Relaxed structures: Fm-3m NiSi2(110) on Pnnm CaBr2(110)

6 cells of NiSi2(110) on 3 of CaBr2(110), with [1-1-1] along [1-10]; the film is strained by +2.5% and −1.3% in the plane and −0.2% along its normal. The learned potential PET-MAD placed the film on the substrate, for up to three pairs of terminations. DFT then relaxed up to 6 Å on each side of the interface, with the rest of the substrate held and the rest of the film rigid, and the same atoms of each slab alone.

The interface (48 Br, 24 Ca, 42 Ni and 84 Si atoms), relaxed in r2SCAN+rVV10:
198
Lattice="0 9.5426 0 -12.9992 0 0 0 0 46.08" pbc="T T F"
Br -8.667 9.337 7.13
Br -4.334 9.337 7.13
Br -0.001 9.337 7.13
Br -10.832 5.943 8.361
Br -6.499 5.943 8.361
Br -2.166 5.943 8.361
Ca -10.834 8.947 8.872
Ca -6.501 8.947 8.872
Ca -2.168 8.947 8.872
Ca -12.998 4.182 9.102
Ca -8.665 4.182 9.102
Ca -4.332 4.182 9.102
Br -10.829 2.339 9.426
Br -6.496 2.339 9.426
Br -2.163 2.339 9.426
Br -8.667 8.627 10.863
Br -4.334 8.627 10.863
Br -0.001 8.627 10.863
Br -8.667 4.705 11.859
Br -4.333 4.705 11.859
Br 0 4.705 11.859
Br -10.833 1.468 13.476
Br -6.5 1.468 13.476
Br -2.167 1.468 13.476
Ca -10.833 4.346 13.721
Ca -6.5 4.346 13.721
Ca -2.167 4.346 13.721
Ca -8.666 9.117 13.721
Ca -4.333 9.117 13.721
Ca 0 9.117 13.721
Br -10.833 7.224 13.965
Br -6.5 7.224 13.965
Br -2.167 7.224 13.965
Br -8.666 4.186 15.623
Br -4.333 4.186 15.623
Br 0 4.186 15.623
Br -8.666 9.49 16.585
Br -4.333 9.49 16.585
Br 0 9.49 16.585
Br -10.833 6.452 18.243
Br -6.5 6.452 18.243
Br -2.167 6.452 18.243
Ca -8.666 4.559 18.487
Ca -4.333 4.559 18.487
Ca 0 4.559 18.487
Ca -10.833 9.33 18.487
Ca -6.5 9.33 18.487
Ca -2.167 9.33 18.487
Br -10.833 2.665 18.732
Br -6.5 2.665 18.732
Br -2.167 2.665 18.732
Br -8.638 9.027 20.421
Br -4.365 9.037 20.416
Br -12.989 9.181 20.41
Br -0.003 5.375 21.152
Br -8.488 4.992 21.332
Br -4.487 4.98 21.344
Br -2.291 1.767 22.685
Br -10.622 1.743 22.789
Ca -10.861 4.709 22.921
Ca -2.124 4.743 22.966
Ca -12.985 0.16 23.281
Br -6.544 1.706 23.276
Ca -8.671 9.289 23.305
Ca -4.311 9.415 23.284
Ca -6.492 4.624 23.485
Br -10.983 7.635 23.71
Br -2.07 7.659 23.663
Br -6.429 7.534 23.82
Br -12.978 3.863 24.496
Br -4.022 4.263 24.965
Br -8.974 4.638 24.972
Si -11.929 0.472 27.503
Si -5.427 0.451 27.508
Si -3.362 1.928 27.533
Si -9.862 1.959 27.508
Ni -9.789 4.418 27.541
Ni -3.346 4.421 27.533
Si -3.264 6.883 27.532
Si -7.718 8.375 27.527
Si -1.217 8.359 27.529
Ni -7.638 1.236 27.63
Ni -1.146 1.24 27.621
Si -7.539 3.609 27.624
Si -1.088 3.664 27.585
Si -12.061 5.178 27.568
Si -5.602 5.207 27.619
Si -9.766 6.899 27.557
Ni -11.996 7.589 27.624
Ni -5.5 7.586 27.632
Si -8.727 0.424 29.418
Si -2.221 0.412 29.416
Si -6.566 2.042 29.444
Si -0.072 2.054 29.42
Si -10.883 3.606 29.358
Si -4.391 3.593 29.368
Si -8.744 5.239 29.377
Si -2.258 5.227 29.365
Si -6.57 6.778 29.446
Si -0.064 6.772 29.426
Si -10.912 8.419 29.41
Si -4.408 8.404 29.417
Ni -10.897 1.241 29.532
Ni -4.398 1.219 29.544
Ni -6.568 4.411 29.615
Ni -0.069 4.415 29.59
Ni -8.736 7.611 29.566
Ni -2.237 7.59 29.558
Ni -9.822 4.414 31.331
Ni -3.314 4.409 31.331
Si -11.972 0.414 31.357
Si -5.475 0.407 31.366
Ni -7.652 1.226 31.368
Ni -1.148 1.224 31.36
Si -9.823 2.059 31.356
Si -3.319 2.054 31.358
Si -7.656 3.575 31.389
Si -1.147 3.578 31.378
Si -11.987 5.25 31.378
Si -5.479 5.251 31.387
Si -9.817 6.771 31.367
Si -3.315 6.765 31.366
Ni -11.984 7.606 31.358
Ni -5.483 7.603 31.366
Si -7.657 8.424 31.374
Si -1.159 8.418 31.366
Si -8.729 0.412 33.249
Si -2.229 0.412 33.249
Ni -10.9 1.233 33.249
Ni -4.4 1.233 33.249
Si -10.895 3.593 33.249
Si -4.396 3.593 33.249
Ni -6.567 4.414 33.249
Ni -0.067 4.414 33.249
Si -6.562 6.774 33.249
Si -0.062 6.774 33.249
Ni -8.733 7.595 33.249
Ni -2.234 7.595 33.249
Si -6.573 2.053 33.25
Si -0.073 2.053 33.25
Si -8.739 5.234 33.25
Si -2.24 5.234 33.25
Si -10.906 8.415 33.25
Si -4.406 8.415 33.25
Si -11.989 0.398 35.12
Si -5.49 0.398 35.12
Ni -7.651 1.232 35.132
Ni -1.151 1.232 35.132
Si -9.813 2.063 35.122
Si -3.314 2.063 35.122
Si -7.656 3.579 35.12
Si -1.157 3.579 35.12
Ni -9.817 4.413 35.132
Ni -3.317 4.413 35.132
Si -11.98 5.244 35.122
Si -5.48 5.244 35.122
Si -9.823 6.76 35.12
Si -3.323 6.76 35.12
Ni -11.984 7.594 35.132
Ni -5.484 7.594 35.132
Si -7.647 8.425 35.122
Si -1.147 8.425 35.122
Ni -10.903 1.232 36.913
Ni -4.403 1.232 36.913
Ni -6.57 4.413 36.913
Ni -0.07 4.413 36.913
Ni -8.736 7.593 36.913
Ni -2.236 7.593 36.913
Si -8.736 0.402 37.068
Si -2.236 0.402 37.068
Si -6.571 2.059 37.071
Si -0.072 2.059 37.071
Si -10.902 3.583 37.068
Si -4.403 3.583 37.068
Si -8.738 5.239 37.071
Si -2.238 5.239 37.071
Si -6.569 6.764 37.068
Si -0.07 6.764 37.068
Si -10.904 8.42 37.071
Si -4.405 8.42 37.071
Ni -7.66 1.233 38.846
Ni -1.16 1.233 38.846
Ni -9.826 4.414 38.846
Ni -3.327 4.414 38.846
Ni -11.993 7.595 38.846
Ni -5.493 7.595 38.846
Si -11.926 0.466 38.954
Si -5.426 0.466 38.954
Si -9.89 1.994 38.959
Si -3.391 1.994 38.959
Si -7.593 3.646 38.954
Si -1.093 3.646 38.954
Si -12.057 5.175 38.959
Si -5.557 5.175 38.959
Si -9.759 6.827 38.954
Si -3.26 6.827 38.954
Si -7.724 8.356 38.959
Si -1.224 8.356 38.959

The strained slab of Fm-3m NiSi2(110) alone (42 Ni and 84 Si atoms), relaxed in r2SCAN+rVV10:
126
Lattice="0 9.5426 0 -12.9992 0 0 0 0 25.6" pbc="T T F"
Si -11.92 0.474 7.103
Si -5.421 0.474 7.102
Si -9.877 1.983 7.102
Si -3.377 1.983 7.102
Si -7.587 3.655 7.103
Si -1.088 3.655 7.103
Si -12.044 5.164 7.102
Si -5.544 5.164 7.102
Si -9.754 6.836 7.103
Si -3.254 6.836 7.103
Si -7.711 8.345 7.101
Si -1.211 8.345 7.102
Ni -7.649 1.229 7.186
Ni -1.15 1.229 7.186
Ni -9.816 4.41 7.186
Ni -3.316 4.41 7.186
Ni -11.982 7.591 7.186
Ni -5.483 7.591 7.186
Si -8.729 0.405 8.968
Si -2.23 0.405 8.968
Si -6.567 2.052 8.967
Si -0.067 2.052 8.967
Si -10.896 3.586 8.968
Si -4.396 3.586 8.968
Si -8.733 5.233 8.967
Si -2.233 5.233 8.967
Si -6.563 6.766 8.968
Si -0.063 6.766 8.968
Si -10.899 8.414 8.967
Si -4.4 8.414 8.967
Ni -10.898 1.228 9.123
Ni -4.398 1.228 9.123
Ni -6.564 4.409 9.123
Ni -0.065 4.409 9.123
Ni -8.731 7.59 9.123
Ni -2.231 7.59 9.123
Si -11.977 0.399 10.925
Si -5.477 0.399 10.925
Ni -7.646 1.228 10.907
Ni -1.147 1.228 10.907
Si -9.816 2.057 10.924
Si -3.317 2.057 10.924
Si -7.643 3.58 10.925
Si -1.144 3.58 10.925
Ni -9.813 4.409 10.907
Ni -3.313 4.409 10.907
Si -11.983 5.238 10.924
Si -5.483 5.238 10.924
Si -9.81 6.761 10.925
Si -3.31 6.761 10.925
Ni -11.98 7.59 10.907
Ni -5.48 7.59 10.907
Si -7.65 8.419 10.924
Si -1.15 8.419 10.924
Si -8.725 0.408 12.803
Si -2.225 0.408 12.803
Ni -10.896 1.229 12.803
Ni -4.396 1.229 12.803
Si -6.569 2.049 12.804
Si -0.069 2.049 12.804
Si -10.891 3.589 12.803
Si -4.392 3.589 12.803
Ni -6.563 4.41 12.803
Ni -0.063 4.41 12.803
Si -8.735 5.23 12.804
Si -2.236 5.23 12.804
Si -6.558 6.77 12.803
Si -0.059 6.77 12.803
Ni -8.729 7.591 12.803
Ni -2.23 7.591 12.803
Si -10.902 8.411 12.804
Si -4.402 8.411 12.804
Si -11.985 0.394 14.674
Si -5.486 0.394 14.674
Ni -7.646 1.228 14.686
Ni -1.147 1.228 14.686
Si -9.809 2.059 14.676
Si -3.31 2.059 14.676
Si -7.652 3.575 14.674
Si -1.153 3.575 14.674
Ni -9.813 4.409 14.686
Ni -3.313 4.409 14.686
Si -11.976 5.24 14.676
Si -5.476 5.24 14.676
Si -9.819 6.756 14.674
Si -3.319 6.756 14.674
Ni -11.98 7.589 14.686
Ni -5.48 7.589 14.686
Si -7.643 8.42 14.676
Si -1.143 8.42 14.676
Ni -10.899 1.228 16.468
Ni -4.399 1.228 16.468
Ni -6.566 4.409 16.468
Ni -0.066 4.409 16.468
Ni -8.732 7.589 16.468
Ni -2.233 7.589 16.468
Si -8.732 0.398 16.622
Si -2.232 0.398 16.622
Si -6.567 2.054 16.625
Si -0.068 2.054 16.625
Si -10.899 3.579 16.622
Si -4.399 3.579 16.622
Si -8.734 5.235 16.625
Si -2.234 5.235 16.625
Si -6.565 6.76 16.622
Si -0.066 6.76 16.622
Si -10.9 8.416 16.625
Si -4.401 8.416 16.625
Ni -7.656 1.229 18.4
Ni -1.156 1.229 18.4
Ni -9.822 4.41 18.4
Ni -3.323 4.41 18.4
Ni -11.989 7.591 18.4
Ni -5.489 7.591 18.4
Si -11.922 0.461 18.509
Si -5.422 0.461 18.509
Si -9.886 1.99 18.513
Si -3.386 1.99 18.513
Si -7.589 3.642 18.509
Si -1.089 3.642 18.509
Si -12.053 5.171 18.513
Si -5.553 5.171 18.513
Si -9.755 6.823 18.509
Si -3.256 6.823 18.509
Si -7.72 8.352 18.513
Si -1.22 8.352 18.513
